Relaxed structures: P-3m1 MgI2(0001) on R-3m RbSmS2(0001)

2 cells of MgI2(0001) on 2 of RbSmS2(0001), with [11-20] along [11-20]; the film is strained by −0.4% and −0.4% in the plane and +0.4% along its normal. The learned potential PET-MAD placed the film on the substrate, for up to three pairs of terminations. DFT then relaxed up to 6 Å on each side of the interface, with the rest of the substrate held and the rest of the film rigid, and the same atoms of each slab alone.

The interface (12 I, 6 Mg, 6 Rb, 12 S and 6 Sm atoms), relaxed in r2SCAN+rVV10:
42
Lattice="-2.0691 3.5839 0 -6.2074 -3.5839 0 0 0 56" pbc="T T F"
Rb -4.17 -0.019 6.991
S -6.199 -1.188 9.046
S -2.087 -1.204 9.009
Sm -2.056 1.201 10.431
Sm -4.164 -2.402 10.485
S -4.125 0.01 11.907
S -0.019 -0.009 11.903
Rb -6.207 -1.195 14.2
Rb -2.069 -1.195 14.2
S -4.138 -2.389 16.511
S -2.069 1.195 16.511
Sm -4.138 0 18.017
Sm 0 0 18.017
S -6.207 -1.195 19.523
S -2.069 -1.195 19.523
Rb -4.138 -2.389 21.833
Rb -2.069 1.195 21.833
S -8.26 0.008 24.121
S -4.153 -0.009 24.12
Sm -6.229 -1.208 25.645
Sm -4.117 2.4 25.596
S -6.199 1.197 27.132
S -2.074 1.191 27.11
Rb -4.117 0.01 29.067
I -1.994 1.224 32.026
I -6.167 1.206 32.056
Mg -6.16 -1.181 33.739
Mg -4.068 2.416 33.695
I -8.22 0.019 35.4
I -4.076 0.022 35.379
I -6.144 1.211 38.93
I -2.006 1.211 38.93
Mg -6.144 -1.178 40.603
Mg -4.075 2.406 40.603
I -8.213 0.017 42.276
I -4.075 0.017 42.276
I -6.133 1.213 45.801
I -1.995 1.213 45.801
Mg -6.134 -1.176 47.466
Mg -4.065 2.408 47.466
I -8.205 0.018 49.125
I -4.066 0.018 49.125

The strained slab of P-3m1 MgI2(0001) alone (12 I and 6 Mg atoms), relaxed in r2SCAN+rVV10:
18
Lattice="-2.0691 3.5839 0 -6.2074 -3.5839 0 0 0 30.24" pbc="T T F"
I -6.142 1.201 6.602
I -2.003 1.201 6.602
Mg -6.142 -1.187 8.266
Mg -4.073 2.397 8.266
I -8.211 0.005 9.934
I -4.073 0.005 9.934
I -6.139 1.204 13.443
I -2.001 1.204 13.443
Mg -6.139 -1.185 15.116
Mg -4.07 2.398 15.116
I -8.208 0.009 16.789
I -4.07 0.009 16.789
I -6.128 1.205 20.314
I -1.99 1.205 20.314
Mg -6.129 -1.183 21.979
Mg -4.06 2.401 21.979
I -8.2 0.01 23.638
I -4.062 0.01 23.638
